Relaxed crystal structures

Sc5As4Se (Immm), relaxed in r2SCAN:
{"group": "Immm", "cell": {"a": 3.871, "b": 5.467, "c": 19.35}, "sites": [["Sc", "2a", 0, 0, 0], ["Sc", "4i", 0, 0, 0.1993], ["Sc", "4i", 0, 0, 0.395], ["As", "4j", 0.5, 0, 0.0991], ["As", "4j", 0.5, 0, 0.2995], ["Se", "2d", 0.5, 0, 0.5]]}

Sc2Se (P4/nmm), relaxed in r2SCAN:
{"group": "P4/nmm", "origin": 1, "cell": {"a": 3.908, "c": 7.702}, "sites": [["Sc", "2a", 0, 0, 0], ["Sc", "2c", 0, 0.5, 0.3668], ["Se", "2c", 0, 0.5, 0.729]]}

Sc3AsSe (P4/nmm), relaxed in r2SCAN:
{"group": "P4/nmm", "origin": 1, "cell": {"a": 3.922, "c": 13.053}, "sites": [["Sc", "2a", 0, 0, 0], ["Sc", "2c", 0, 0.5, 0.2032], ["Se", "2c", 0, 0.5, 0.4067], ["Sc", "2c", 0, 0.5, 0.6235], ["As", "2c", 0, 0.5, 0.8375]]}

Sc3AsSe (P4/nmm), relaxed in PBEsol:
{"group": "P4/nmm", "origin": 1, "cell": {"a": 3.871, "c": 12.923}, "sites": [["Sc", "2a", 0, 0, 0], ["Sc", "2c", 0, 0.5, 0.204], ["Se", "2c", 0, 0.5, 0.4082], ["Sc", "2c", 0, 0.5, 0.6239], ["As", "2c", 0, 0.5, 0.8386]]}

Sc5As2Se (P4/nmm), relaxed in r2SCAN:
{"group": "P4/nmm", "origin": 1, "cell": {"a": 3.949, "c": 20.531}, "sites": [["Sc", "4f", 0, 0, 0.1829], ["As", "2c", 0, 0.5, 0.0815], ["Sc", "2c", 0, 0.5, 0.3113], ["Se", "2c", 0, 0.5, 0.4404], ["Sc", "2c", 0, 0.5, 0.5775], ["As", "2c", 0, 0.5, 0.7135], ["Sc", "2c", 0, 0.5, 0.9471]]}

Sc7As3Se (P4/nmm), relaxed in r2SCAN:
{"group": "P4/nmm", "origin": 1, "cell": {"a": 3.962, "c": 28.003}, "sites": [["Sc", "2a", 0, 0, 0], ["Sc", "4f", 0, 0, 0.2681], ["Sc", "2c", 0, 0.5, 0.0953], ["As", "2c", 0, 0.5, 0.1939], ["Sc", "2c", 0, 0.5, 0.3621], ["Se", "2c", 0, 0.5, 0.4566], ["Sc", "2c", 0, 0.5, 0.5566], ["As", "2c", 0, 0.5, 0.6563], ["Sc", "2c", 0, 0.5, 0.8271], ["As", "2c", 0, 0.5, 0.9256]]}

Sc7As3Se (P3m1), relaxed in r2SCAN:
{"group": "P3m1", "cell": {"a": 3.747, "c": 20.509}, "sites": [["Sc", "1a", 0, 0, 0], ["As", "1c", "2/3", "1/3", 0.0761], ["Sc", "1b", "1/3", "2/3", 0.1507], ["Se", "1a", 0, 0, 0.2368], ["Sc", "1b", "1/3", "2/3", 0.3227], ["As", "1c", "2/3", "1/3", 0.3962], ["Sc", "1a", 0, 0, 0.4757], ["As", "1b", "1/3", "2/3", 0.554], ["Sc", "1c", "2/3", "1/3", 0.6289], ["Sc", "1a", 0, 0, 0.758], ["Sc", "1c", "2/3", "1/3", 0.8756]]}
